Relaxed structures from a DFT study of S at the coincidence interface of Ir(111) with bcc Ta(110)

They can include metastable forms and reference structures, such as a clean host or a free molecule. Learned potentials proposed many of the starting structures, and made any amorphous part.

A slab (Ir72STa40), relaxed in r2SCAN with the first 22 atoms held:
113
Lattice="-4.078 7.0634 0 -6.7967 -7.0634 0 0 0 33.3" pbc="T T F"
Ta -5.884 -4.932 13.444
Ta -3.513 -3.5 13.44
Ta -6.576 -2.019 13.402
Ta -9.434 -0.747 13.437
Ta -3.997 -0.747 13.437
Ta -7.019 0.836 13.43
Ta -1.581 0.836 13.43
Ta -4.524 2.131 13.444
Ta -2.153 3.563 13.44
Ta -5.216 5.044 13.402
Ir -7.077 -4.745 15.714
Ir -8.327 -2.372 15.716
Ir -5.56 -2.445 15.664
Ir -2.89 -2.372 15.716
Ir -2.92 2.25 15.705
Ir -8.357 2.25 15.705
Ir -5.717 2.318 15.714
Ir -4.201 4.618 15.664
Ir -7.022 -0.145 15.756
Ir -1.585 -0.145 15.756
Ir -9.772 0.006 15.806
Ir -4.335 0.006 15.806
S -3.493 -3.489 4.83
Ta -7.459 -4.218 6.521
Ta -5.099 -2.737 6.474
Ta -7.992 -1.361 6.497
Ta -2.549 -1.393 6.453
Ta -5.535 0.044 6.529
Ta -0.097 0.045 6.465
Ta -3.075 1.448 6.502
Ta -8.52 1.478 6.455
Ta -5.969 2.825 6.478
Ta -3.607 4.307 6.519
Ta -5.94 -4.901 8.745
Ta -3.496 -3.488 8.725
Ta -9.485 -0.655 8.733
Ta -4.032 -0.666 8.746
Ta -1.579 0.744 8.737
Ta -7.032 0.755 8.75
Ta -5.128 4.988 8.742
Ta -6.511 -2.066 8.785
Ta -4.556 2.152 8.788
Ta -2.136 3.575 8.762
Ta -7.408 -4.194 11.08
Ta -5.001 -2.776 11.07
Ta -8.001 -1.359 11.085
Ta -2.553 -1.374 11.073
Ta -5.526 0.04 11.097
Ta -0.09 0.04 11.095
Ta -8.522 1.469 11.081
Ta -3.074 1.454 11.093
Ta -6.062 2.861 11.085
Ta -3.654 4.28 11.065
Ir -5.675 -5.524 18.011
Ir -7 -3.19 17.967
Ir -4.269 -3.219 17.991
Ir -5.647 -0.861 17.995
Ir -8.398 -0.828 18.01
Ir -2.961 -0.828 18.009
Ir -7.021 1.488 17.994
Ir -4.316 1.54 18.011
Ir -1.584 1.488 17.994
Ir -2.909 3.844 17.99
Ir -5.641 3.873 17.966
Ir -4.288 6.202 17.995
Ir -7.017 -6.34 20.205
Ir -8.363 -3.983 20.203
Ir -5.649 -3.972 20.206
Ir -9.733 -1.636 20.206
Ir -7.015 -1.63 20.208
Ir -4.295 -1.636 20.206
Ir -1.578 -1.63 20.208
Ir -8.379 0.728 20.206
Ir -5.657 0.723 20.204
Ir -2.942 0.728 20.206
Ir -7.003 3.081 20.203
Ir -4.29 3.091 20.206
Ir -7.013 -4.766 22.426
Ir -8.371 -2.413 22.435
Ir -5.651 -2.414 22.432
Ir -2.934 -2.413 22.435
Ir -9.729 -0.058 22.431
Ir -7.011 -0.057 22.432
Ir -4.292 -0.058 22.431
Ir -1.574 -0.057 22.432
Ir -8.369 2.296 22.431
Ir -5.654 2.297 22.426
Ir -2.932 2.296 22.431
Ir -4.292 4.649 22.432
Ir -5.652 -5.552 24.639
Ir -7.01 -3.198 24.64
Ir -4.292 -3.198 24.642
Ir -8.372 -0.843 24.64
Ir -5.652 -0.843 24.641
Ir -2.935 -0.843 24.64
Ir -7.011 1.511 24.638
Ir -4.293 1.512 24.639
Ir -1.574 1.511 24.638
Ir -5.651 3.865 24.64
Ir -2.932 3.865 24.642
Ir -4.293 6.22 24.641
Ir -7.013 -6.334 26.81
Ir -8.372 -3.982 26.811
Ir -5.654 -3.981 26.81
Ir -9.732 -1.626 26.811
Ir -7.013 -1.628 26.811
Ir -4.295 -1.626 26.811
Ir -1.576 -1.628 26.811
Ir -8.37 0.727 26.81
Ir -5.653 0.73 26.81
Ir -2.932 0.727 26.81
Ir -7.013 3.081 26.811
Ir -4.294 3.082 26.81

A slab (Ir72STa40), relaxed in r2SCAN with the first 22 atoms held:
113
Lattice="-4.078 7.0634 0 -6.7967 -7.0634 0 0 0 33.3" pbc="T T F"
Ta -5.884 -4.932 13.444
Ta -3.513 -3.5 13.44
Ta -6.576 -2.019 13.402
Ta -9.434 -0.747 13.437
Ta -3.997 -0.747 13.437
Ta -7.019 0.836 13.43
Ta -1.581 0.836 13.43
Ta -4.524 2.131 13.444
Ta -2.153 3.563 13.44
Ta -5.216 5.044 13.402
Ir -7.077 -4.745 15.714
Ir -8.327 -2.372 15.716
Ir -5.56 -2.445 15.664
Ir -2.89 -2.372 15.716
Ir -2.92 2.25 15.705
Ir -8.357 2.25 15.705
Ir -5.717 2.318 15.714
Ir -4.201 4.618 15.664
Ir -7.022 -0.145 15.756
Ir -1.585 -0.145 15.756
Ir -9.772 0.006 15.806
Ir -4.335 0.006 15.806
Ta -7.439 -4.192 6.504
Ta -4.983 -2.781 6.502
Ta -7.979 -1.367 6.506
Ta -2.541 -1.367 6.506
Ta -5.534 0.044 6.505
Ta -0.097 0.045 6.504
Ta -8.525 1.455 6.51
Ta -3.087 1.455 6.51
Ta -6.08 2.871 6.504
Ta -3.624 4.283 6.502
Ta -3.495 -3.488 8.745
Ta -2.136 3.575 8.745
Ta -5.938 -4.899 8.756
Ta -6.487 -2.077 8.753
Ta -9.478 -0.661 8.753
Ta -4.04 -0.661 8.753
Ta -7.023 0.751 8.756
Ta -1.586 0.751 8.756
Ta -4.579 2.164 8.756
Ta -5.127 4.987 8.753
Ta -7.417 -4.2 11.082
Ta -5.003 -2.776 11.066
Ta -7.987 -1.365 11.079
Ta -2.55 -1.365 11.08
Ta -5.526 0.041 11.103
Ta -0.089 0.041 11.103
Ta -8.524 1.461 11.088
Ta -3.087 1.461 11.088
Ta -6.058 2.863 11.082
Ta -3.644 4.287 11.067
Ir -5.675 -5.523 18.011
Ir -7 -3.189 17.964
Ir -4.269 -3.218 17.989
Ir -5.647 -0.858 17.997
Ir -8.399 -0.827 18.009
Ir -2.961 -0.825 18.012
Ir -7.02 1.488 17.996
Ir -4.316 1.54 18.013
Ir -1.584 1.489 17.994
Ir -2.91 3.845 17.989
Ir -5.642 3.873 17.97
Ir -4.287 6.203 17.995
Ir -7.018 -6.339 20.206
Ir -8.362 -3.979 20.203
Ir -5.652 -3.971 20.205
Ir -9.734 -1.634 20.207
Ir -7.018 -1.63 20.206
Ir -4.296 -1.636 20.205
Ir -1.578 -1.628 20.206
Ir -8.385 0.729 20.204
Ir -5.659 0.725 20.212
Ir -2.939 0.73 20.207
Ir -7.006 3.083 20.206
Ir -4.29 3.097 20.207
Ir -7.016 -4.764 22.428
Ir -8.374 -2.413 22.435
Ir -5.652 -2.41 22.431
Ir -2.935 -2.41 22.436
Ir -9.728 -0.053 22.435
Ir -7.011 -0.054 22.428
Ir -4.296 -0.054 22.431
Ir -1.578 -0.053 22.436
Ir -8.365 2.301 22.423
Ir -5.655 2.295 22.431
Ir -2.936 2.296 22.419
Ir -4.294 4.647 22.436
Ir -5.661 -5.556 24.643
Ir -7.015 -3.196 24.631
Ir -4.293 -3.195 24.634
Ir -8.386 -0.844 24.646
Ir -5.655 -0.844 24.639
Ir -2.922 -0.844 24.646
Ir -7.02 1.512 24.634
Ir -4.287 1.517 24.63
Ir -1.567 1.508 24.647
Ir -5.649 3.883 24.646
Ir -2.935 3.878 24.65
Ir -4.293 6.224 24.622
Ir -8.369 -3.977 26.811
Ir -5.65 -3.974 26.806
Ir -7.007 -1.624 26.807
Ir -4.305 -1.628 26.806
Ir -5.655 0.727 26.804
Ir -2.966 0.747 26.799
Ir -8.336 0.753 26.799
Ir -4.298 3.045 26.798
Ir -7.021 3.084 26.804
Ir -7.013 -6.284 26.896
Ir -9.693 -1.649 26.896
Ir -1.615 -1.647 26.897
S -4.292 6.227 28.517

A slab (Ir72STa40), relaxed in r2SCAN with the first 22 atoms held:
113
Lattice="-4.078 7.0634 0 -6.7967 -7.0634 0 0 0 33.3" pbc="T T F"
Ta -5.884 -4.932 13.444
Ta -3.513 -3.5 13.44
Ta -6.576 -2.019 13.402
Ta -9.434 -0.747 13.437
Ta -3.997 -0.747 13.437
Ta -7.019 0.836 13.43
Ta -1.581 0.836 13.43
Ta -4.524 2.131 13.444
Ta -2.153 3.563 13.44
Ta -5.216 5.044 13.402
Ir -7.077 -4.745 15.714
Ir -8.327 -2.372 15.716
Ir -5.56 -2.445 15.664
Ir -2.89 -2.372 15.716
Ir -2.92 2.25 15.705
Ir -8.357 2.25 15.705
Ir -5.717 2.318 15.714
Ir -4.201 4.618 15.664
Ir -7.022 -0.145 15.756
Ir -1.585 -0.145 15.756
Ir -9.772 0.006 15.806
Ir -4.335 0.006 15.806
Ta -7.438 -4.193 6.504
Ta -4.982 -2.781 6.501
Ta -7.978 -1.367 6.506
Ta -2.541 -1.367 6.506
Ta -5.533 0.044 6.504
Ta -0.096 0.044 6.504
Ta -8.525 1.455 6.509
Ta -3.087 1.454 6.51
Ta -6.08 2.87 6.504
Ta -3.623 4.283 6.502
Ta -3.495 -3.488 8.745
Ta -2.135 3.575 8.745
Ta -5.938 -4.899 8.756
Ta -6.486 -2.077 8.752
Ta -9.477 -0.661 8.752
Ta -4.039 -0.661 8.752
Ta -7.023 0.751 8.755
Ta -1.586 0.751 8.755
Ta -4.579 2.164 8.756
Ta -5.127 4.986 8.753
Ta -7.417 -4.201 11.082
Ta -5.003 -2.777 11.066
Ta -7.986 -1.365 11.078
Ta -2.55 -1.365 11.079
Ta -5.526 0.041 11.102
Ta -0.089 0.04 11.102
Ta -8.524 1.46 11.087
Ta -3.086 1.461 11.088
Ta -6.057 2.863 11.081
Ta -3.643 4.287 11.067
Ir -5.675 -5.523 18.014
Ir -7.001 -3.192 17.965
Ir -4.269 -3.221 17.989
Ir -5.649 -0.864 17.998
Ir -8.394 -0.831 18.011
Ir -2.961 -0.829 18.007
Ir -7.02 1.489 17.995
Ir -4.316 1.538 18.012
Ir -1.584 1.487 17.993
Ir -2.911 3.843 17.989
Ir -5.641 3.872 17.966
Ir -4.287 6.2 17.994
Ir -7.018 -6.343 20.204
Ir -8.367 -3.99 20.201
Ir -5.646 -3.977 20.206
Ir -9.737 -1.639 20.207
Ir -7.016 -1.63 20.212
Ir -4.291 -1.636 20.208
Ir -1.578 -1.632 20.207
Ir -8.38 0.728 20.202
Ir -5.657 0.724 20.205
Ir -2.942 0.725 20.205
Ir -7 3.078 20.204
Ir -4.293 3.087 20.209
Ir -7.015 -4.769 22.428
Ir -8.36 -2.409 22.417
Ir -5.661 -2.424 22.399
Ir -2.937 -2.415 22.441
Ir -9.729 -0.063 22.43
Ir -7.01 -0.058 22.439
Ir -4.293 -0.065 22.437
Ir -1.575 -0.061 22.43
Ir -8.369 2.292 22.436
Ir -5.654 2.294 22.431
Ir -2.931 2.295 22.436
Ir -4.291 4.647 22.438
Ir -5.646 -5.549 24.634
Ir -7.009 -3.199 24.633
Ir -4.288 -3.201 24.64
Ir -8.37 -0.849 24.637
Ir -5.652 -0.846 24.64
Ir -2.939 -0.849 24.642
Ir -7.005 1.512 24.644
Ir -4.302 1.512 24.643
Ir -1.581 1.507 24.634
Ir -5.652 3.854 24.646
Ir -2.94 3.858 24.639
Ir -4.293 6.213 24.636
Ir -7.009 -6.326 26.807
Ir -8.372 -3.982 26.801
Ir -5.653 -3.988 26.801
Ir -9.726 -1.639 26.802
Ir -7.014 -1.631 26.802
Ir -4.3 -1.631 26.803
Ir -1.573 -1.584 26.809
Ir -8.415 0.696 26.806
Ir -2.893 0.702 26.81
Ir -5.652 0.679 26.89
Ir -7.048 3.1 26.892
Ir -4.263 3.098 26.89
S -5.656 2.289 28.521
